Relaxed structures: P42/mnm ZnF2(110) on F-43m TmNiSb(110)

4 cells of ZnF2(110) on 3 of TmNiSb(110), with [001] along [001]; the film is strained by −0.2% and −0.5% in the plane and +0.5% along its normal. The learned potential PET-MAD placed the film on the substrate, for up to three pairs of terminations. DFT then relaxed up to 6 Å on each side of the interface, with the rest of the substrate held and the rest of the film rigid, and the same atoms of each slab alone.

The interface (96 F, 30 Ni, 30 Sb, 30 Tm and 48 Zn atoms), relaxed in r2SCAN+rVV10:
234
Lattice="0 6.2332 0 -13.2227 0 0 0 0 56" pbc="T T F"
Sb -11.019 0.06 7.367
Sb -6.612 0.06 7.367
Sb -2.204 0.06 7.367
Tm -11.022 3.171 7.421
Tm -6.614 3.171 7.421
Tm -2.207 3.171 7.421
Ni -8.819 1.489 7.62
Ni -4.411 1.489 7.62
Ni -0.003 1.489 7.62
Tm -8.815 0.003 9.698
Tm -4.407 0.003 9.698
Tm 0 0.003 9.698
Sb -8.817 3.13 9.674
Sb -4.41 3.13 9.674
Sb -0.002 3.13 9.674
Ni -11.02 4.648 9.693
Ni -6.612 4.648 9.693
Ni -2.204 4.648 9.693
Sb -11.019 0 11.942
Sb -6.611 0 11.942
Sb -2.204 0 11.942
Ni -8.815 1.558 11.942
Ni -4.408 1.558 11.942
Ni 0 1.558 11.942
Tm -11.019 3.117 11.942
Tm -6.611 3.117 11.942
Tm -2.204 3.117 11.942
Tm -8.815 0 14.146
Tm -4.408 0 14.146
Tm 0 0 14.146
Sb -8.815 3.117 14.146
Sb -4.408 3.117 14.146
Sb 0 3.117 14.146
Ni -11.019 4.675 14.146
Ni -6.611 4.675 14.146
Ni -2.204 4.675 14.146
Sb -11.019 0 16.35
Sb -6.611 0 16.35
Sb -2.204 0 16.35
Ni -8.815 1.558 16.35
Ni -4.408 1.558 16.35
Ni 0 1.558 16.35
Tm -11.019 3.117 16.35
Tm -6.611 3.117 16.35
Tm -2.204 3.117 16.35
Tm -8.815 0 18.553
Tm -4.408 0 18.553
Tm 0 0 18.553
Sb -8.815 3.117 18.553
Sb -4.408 3.117 18.553
Sb 0 3.117 18.553
Ni -11.019 4.675 18.553
Ni -6.611 4.675 18.553
Ni -2.204 4.675 18.553
Sb -11.019 0 20.757
Sb -6.611 0 20.757
Sb -2.204 0 20.757
Ni -8.815 1.558 20.757
Ni -4.408 1.558 20.757
Ni 0 1.558 20.757
Tm -11.019 3.117 20.757
Tm -6.611 3.117 20.757
Tm -2.204 3.117 20.757
Sb -13.215 3.093 22.938
Sb -4.413 3.103 22.94
Ni -2.207 4.68 22.939
Sb -8.815 3.101 22.964
Ni -11.023 4.665 22.959
Ni -6.605 4.672 22.958
Tm -8.811 6.217 23.012
Tm -4.402 6.222 22.996
Tm -0.01 6.21 22.984
Tm -11.016 3.058 25.147
Tm -6.617 3.088 25.15
Tm -2.194 3.072 25.078
Sb -2.205 0.005 25.236
Ni -8.816 1.494 25.221
Ni -4.402 1.526 25.207
Ni -0.001 1.493 25.192
Sb -11.076 6.199 25.238
Sb -6.558 0 25.265
Sb -0.08 3.221 27.191
Sb -4.336 3.307 27.162
Ni -11.02 4.494 27.171
Ni -6.615 4.572 27.209
Ni -2.191 4.722 27.249
Sb -8.787 3.064 27.407
Tm -8.874 6.123 27.394
Tm -13.171 0.124 27.821
Tm -4.397 0.196 27.884
F -11.795 1.387 29.302
F -5.779 1.543 29.27
F -5.602 5.221 29.332
F -12.113 5.117 29.372
F -9.608 6.04 29.437
Zn -2.099 4.74 29.519
Zn -8.532 1.957 29.828
F -3.577 0.596 30.037
F -0.823 0.505 30.128
Zn -12.018 3.239 30.216
Zn -5.361 3.355 30.265
F -10.021 3.334 30.508
F -0.779 3.33 30.535
F -3.407 3.419 30.524
F -7.348 3.455 30.594
Zn -2.166 1.874 30.661
Zn -8.714 4.87 30.718
F -7.613 0.372 30.756
Zn -12.188 0.22 30.907
Zn -5.596 0.316 30.911
F -12.015 1.878 31.863
F -5.336 1.97 31.878
F -11.909 4.861 31.895
F -5.383 4.891 31.875
F -8.816 1.846 32.605
F -2.148 1.801 32.591
F -8.85 4.959 32.623
F -2.121 4.99 32.603
F -6.723 0.275 33.794
F -0.098 0.28 33.795
Zn -2.125 3.436 33.841
Zn -2.132 0.244 33.91
F -10.762 0.267 33.894
Zn -8.743 0.319 33.89
F -4.158 0.294 33.88
Zn -12.028 1.843 33.916
Zn -5.441 1.86 33.917
Zn -8.754 3.358 33.892
F -6.742 3.407 33.906
F -0.125 3.372 33.904
Zn -12.052 4.926 33.918
Zn -5.41 4.936 33.905
F -10.754 3.389 33.981
F -4.122 3.387 33.958
F -8.735 1.832 35.214
F -2.123 1.832 35.214
F -8.735 4.949 35.214
F -2.123 4.949 35.214
F -12.041 1.833 35.914
F -5.429 1.833 35.914
F -12.041 4.95 35.914
F -5.429 4.95 35.914
Zn -12.042 0.276 37.228
F -10.039 0.266 37.226
F -7.435 0.279 37.228
Zn -5.431 0.276 37.228
F -3.428 0.266 37.226
F -0.823 0.279 37.228
Zn -8.738 1.832 37.228
Zn -2.126 1.832 37.228
Zn -12.042 3.392 37.228
F -10.039 3.383 37.226
F -7.435 3.396 37.228
Zn -5.431 3.392 37.228
F -3.428 3.383 37.226
F -0.823 3.396 37.228
Zn -8.738 4.948 37.228
Zn -2.126 4.948 37.228
F -12.041 1.832 38.54
F -5.429 1.832 38.54
F -12.041 4.949 38.54
F -5.429 4.949 38.54
F -8.735 1.833 39.241
F -2.124 1.833 39.241
F -8.735 4.95 39.241
F -2.124 4.95 39.241
F -10.74 0.279 40.555
Zn -8.737 0.276 40.554
F -6.733 0.266 40.553
F -4.129 0.279 40.555
Zn -2.125 0.276 40.554
F -0.122 0.266 40.553
Zn -12.043 1.832 40.554
Zn -5.432 1.832 40.554
F -10.74 3.396 40.555
Zn -8.737 3.392 40.554
F -6.733 3.383 40.553
F -4.129 3.396 40.555
Zn -2.125 3.392 40.554
F -0.122 3.383 40.553
Zn -12.043 4.948 40.554
Zn -5.432 4.948 40.554
F -8.735 1.832 41.867
F -2.123 1.832 41.867
F -8.735 4.949 41.867
F -2.123 4.949 41.867
F -12.041 1.833 42.567
F -5.429 1.833 42.567
F -12.041 4.95 42.567
F -5.429 4.95 42.567
Zn -12.04 0.274 43.837
Zn -5.428 0.274 43.837
Zn -12.04 3.391 43.837
Zn -5.428 3.391 43.837
F -10.042 0.273 43.868
F -7.426 0.273 43.876
F -3.43 0.273 43.868
F -0.815 0.273 43.876
Zn -8.734 1.832 43.919
Zn -2.123 1.832 43.919
F -10.042 3.39 43.868
F -7.426 3.389 43.876
F -3.43 3.39 43.868
F -0.815 3.389 43.876
Zn -8.734 4.948 43.919
Zn -2.123 4.948 43.919
F -12.034 1.831 45.157
F -5.423 1.831 45.157
F -12.034 4.948 45.157
F -5.423 4.948 45.157
F -8.739 1.832 45.919
F -2.127 1.832 45.919
F -8.739 4.949 45.919
F -2.127 4.949 45.919
Zn -12.039 1.834 47.12
Zn -5.428 1.834 47.12
Zn -12.039 4.95 47.12
Zn -5.428 4.95 47.12
F -10.813 0.274 47.341
F -6.655 0.275 47.323
F -4.202 0.274 47.341
F -0.043 0.275 47.323
F -10.813 3.391 47.341
F -6.655 3.392 47.323
F -4.202 3.391 47.341
F -0.043 3.392 47.323
Zn -8.733 0.273 47.359
Zn -2.122 0.273 47.359
Zn -8.733 3.389 47.359
Zn -2.122 3.389 47.359
F -8.726 1.83 48.503
F -2.115 1.83 48.503
F -8.726 4.946 48.503
F -2.115 4.946 48.503

The strained slab of P42/mnm ZnF2(110) alone (96 F and 48 Zn atoms), relaxed in r2SCAN+rVV10:
144
Lattice="0 6.2332 0 -13.2227 0 0 0 0 33.6" pbc="T T F"
F -12.051 1.77 7.196
F -5.44 1.77 7.196
F -12.051 4.887 7.197
F -5.44 4.887 7.197
Zn -12.055 0.212 8.334
Zn -5.444 0.212 8.334
Zn -12.055 3.328 8.334
Zn -5.444 3.329 8.334
F -9.978 0.212 8.372
F -7.521 0.212 8.361
F -3.367 0.212 8.372
F -0.91 0.212 8.361
F -9.978 3.329 8.372
F -7.521 3.329 8.361
F -3.367 3.328 8.372
F -0.91 3.329 8.361
Zn -8.749 1.77 8.582
Zn -2.137 1.77 8.582
Zn -8.749 4.887 8.582
Zn -2.138 4.887 8.582
F -12.059 1.77 9.774
F -5.448 1.771 9.774
F -12.059 4.887 9.773
F -5.448 4.887 9.774
F -8.746 1.77 10.536
F -2.134 1.77 10.537
F -8.746 4.887 10.537
F -2.134 4.887 10.537
F -10.745 0.212 11.814
F -6.753 0.212 11.819
F -4.134 0.212 11.814
F -0.141 0.212 11.818
Zn -12.055 1.771 11.771
Zn -5.444 1.771 11.771
F -10.745 3.329 11.814
F -6.753 3.329 11.818
F -4.134 3.329 11.814
F -0.141 3.329 11.818
Zn -12.055 4.887 11.771
Zn -5.444 4.887 11.771
Zn -8.749 0.212 11.858
Zn -2.138 0.212 11.858
Zn -8.749 3.329 11.858
Zn -2.138 3.329 11.858
F -8.75 1.77 13.124
F -2.139 1.77 13.124
F -8.75 4.887 13.124
F -2.139 4.887 13.124
F -12.056 1.771 13.824
F -5.445 1.771 13.824
F -12.056 4.888 13.824
F -5.445 4.888 13.824
Zn -12.058 0.214 15.137
F -10.054 0.204 15.136
F -7.45 0.217 15.138
Zn -5.446 0.214 15.137
F -3.443 0.204 15.136
F -0.839 0.217 15.138
Zn -8.753 1.77 15.137
Zn -2.141 1.77 15.137
Zn -12.058 3.33 15.137
F -10.054 3.321 15.136
F -7.45 3.334 15.138
Zn -5.446 3.33 15.137
F -3.443 3.321 15.136
F -0.839 3.334 15.138
Zn -8.753 4.886 15.137
Zn -2.141 4.886 15.137
F -12.056 1.77 16.45
F -5.444 1.77 16.45
F -12.056 4.887 16.45
F -5.444 4.887 16.45
F -8.75 1.771 17.151
F -2.139 1.771 17.151
F -8.75 4.888 17.151
F -2.139 4.888 17.151
F -10.756 0.217 18.465
Zn -8.752 0.214 18.464
F -6.749 0.204 18.463
F -4.144 0.217 18.465
Zn -2.141 0.214 18.464
F -0.137 0.204 18.463
Zn -12.059 1.77 18.464
Zn -5.447 1.77 18.464
F -10.756 3.334 18.465
Zn -8.752 3.33 18.464
F -6.749 3.321 18.463
F -4.144 3.334 18.465
Zn -2.141 3.33 18.464
F -0.137 3.321 18.463
Zn -12.059 4.886 18.464
Zn -5.447 4.886 18.464
F -8.75 1.77 19.777
F -2.139 1.77 19.777
F -8.75 4.887 19.777
F -2.139 4.887 19.777
F -12.056 1.771 20.477
F -5.445 1.771 20.477
F -12.056 4.888 20.477
F -5.445 4.888 20.477
Zn -12.055 0.212 21.746
Zn -5.444 0.212 21.746
Zn -12.055 3.329 21.746
Zn -5.444 3.329 21.746
F -10.057 0.211 21.778
F -7.442 0.211 21.786
F -3.446 0.211 21.778
F -0.83 0.211 21.786
Zn -8.75 1.77 21.829
Zn -2.138 1.77 21.829
F -10.057 3.328 21.778
F -7.442 3.327 21.786
F -3.446 3.328 21.778
F -0.83 3.327 21.786
Zn -8.75 4.886 21.829
Zn -2.138 4.886 21.829
F -12.049 1.769 23.066
F -5.438 1.769 23.066
F -12.049 4.886 23.066
F -5.438 4.886 23.066
F -8.754 1.77 23.829
F -2.143 1.77 23.829
F -8.754 4.886 23.829
F -2.143 4.886 23.829
Zn -12.054 1.772 25.03
Zn -5.443 1.772 25.03
Zn -12.054 4.888 25.03
Zn -5.443 4.888 25.03
F -6.67 0.213 25.233
F -0.059 0.213 25.233
F -6.67 3.33 25.233
F -0.059 3.33 25.233
F -10.828 0.212 25.251
Zn -8.749 0.211 25.269
F -4.217 0.212 25.251
Zn -2.137 0.211 25.269
F -10.828 3.329 25.251
Zn -8.749 3.327 25.269
F -4.217 3.329 25.251
Zn -2.137 3.327 25.269
F -8.741 1.768 26.413
F -2.13 1.768 26.413
F -8.741 4.884 26.413
F -2.13 4.884 26.413
